Tetragonal BeMgZn2Te4 from first principles

BeMgZn2Te4 was built from BeZn3Te4 (P-43m; itself a constructed crystal) by replacing 33.3% of the Zn by Mg in an ordered pattern.

The geometry is from r2SCAN (our DFT code, 500 eV cutoff) under symmetry constraints. Values from the hybrid HSE06 (VASP) and PBEsol (VASP) follow a separate relaxation.

Computing times, on virtual CPUs of a shared AMD EPYC server
Method | k-points | One run
r2SCAN (our DFT code) | 5×5×5 | 54 s on 1 CPU
PBEsol (VASP) | 5×5×5 | not given
r2SCAN+D3(BJ)-ATM (our DFT code) | 5×5×5 | 27 s on 1 CPU
r2SCAN0 (VASP) | 3×3×3 | not given
HSE06 (VASP) | 3×3×3 | not given
One run is the wall time to compute the 8-atom cell from scratch, at fixed geometry with those k-points, plus any analysis of its bands, orbitals and charges, which differs between methods. Semilocal runs correct the energies, forces and stresses of r2SCAN0 (VASP) and HSE06 (VASP) for a coarse k-mesh, and a single run's time leaves them out.

Spin-orbit coupling is left out of the properties listed below, though the crystal holds Te. The HSE06 k-mesh is coarse, which can put its gap about 0.05 eV off.

The crystal is tetragonal, P-42m (No. 111), with a = 6.124 Å, c = 6.026 Å. Its sites are Be 1a (0, 0, 0); Mg 1d (1/2, 1/2, 0); Zn 2f (0, 1/2, 1/2); Te 4n (0.232, 0.232, 0.755). Mg has 4 Te at 2.75 Å; Be has 4 Te at 2.49 Å; Zn has 4 Te at 2.66 Å.

Property | r2SCAN | HSE06 | PBEsol
Band gap (eV) | 2.18 | 2.58 | 1.65
Formation energy (eV/atom) | −0.629 | −0.653 | −0.459
Volume per atom (Å³) | 28.25 | 28.31 | 27.67
Mean static permittivity | 9.4 | n/a | 10.1
Bulk modulus (GPa) | n/a | 49 | 48
Harmonic-mean electron mass (m_e) | 0.180 | 0.172 | 0.151

In r2SCAN the gap is direct; the valence edge is mainly Te p; the conduction edge is mainly Zn s and Te s. r2SCAN0 typically makes a semiconductor's gap 0.7 eV too wide. The hybrid r2SCAN0 in the program VASP disagrees on the band gap, giving 3.55 eV.

At 0 K, r2SCAN finds no imaginary vibration at the zone centre. Its r2SCAN energy of mixing from BeZn3Te4 and BeMg3Te4 in the P-43m structure is +13 meV/atom.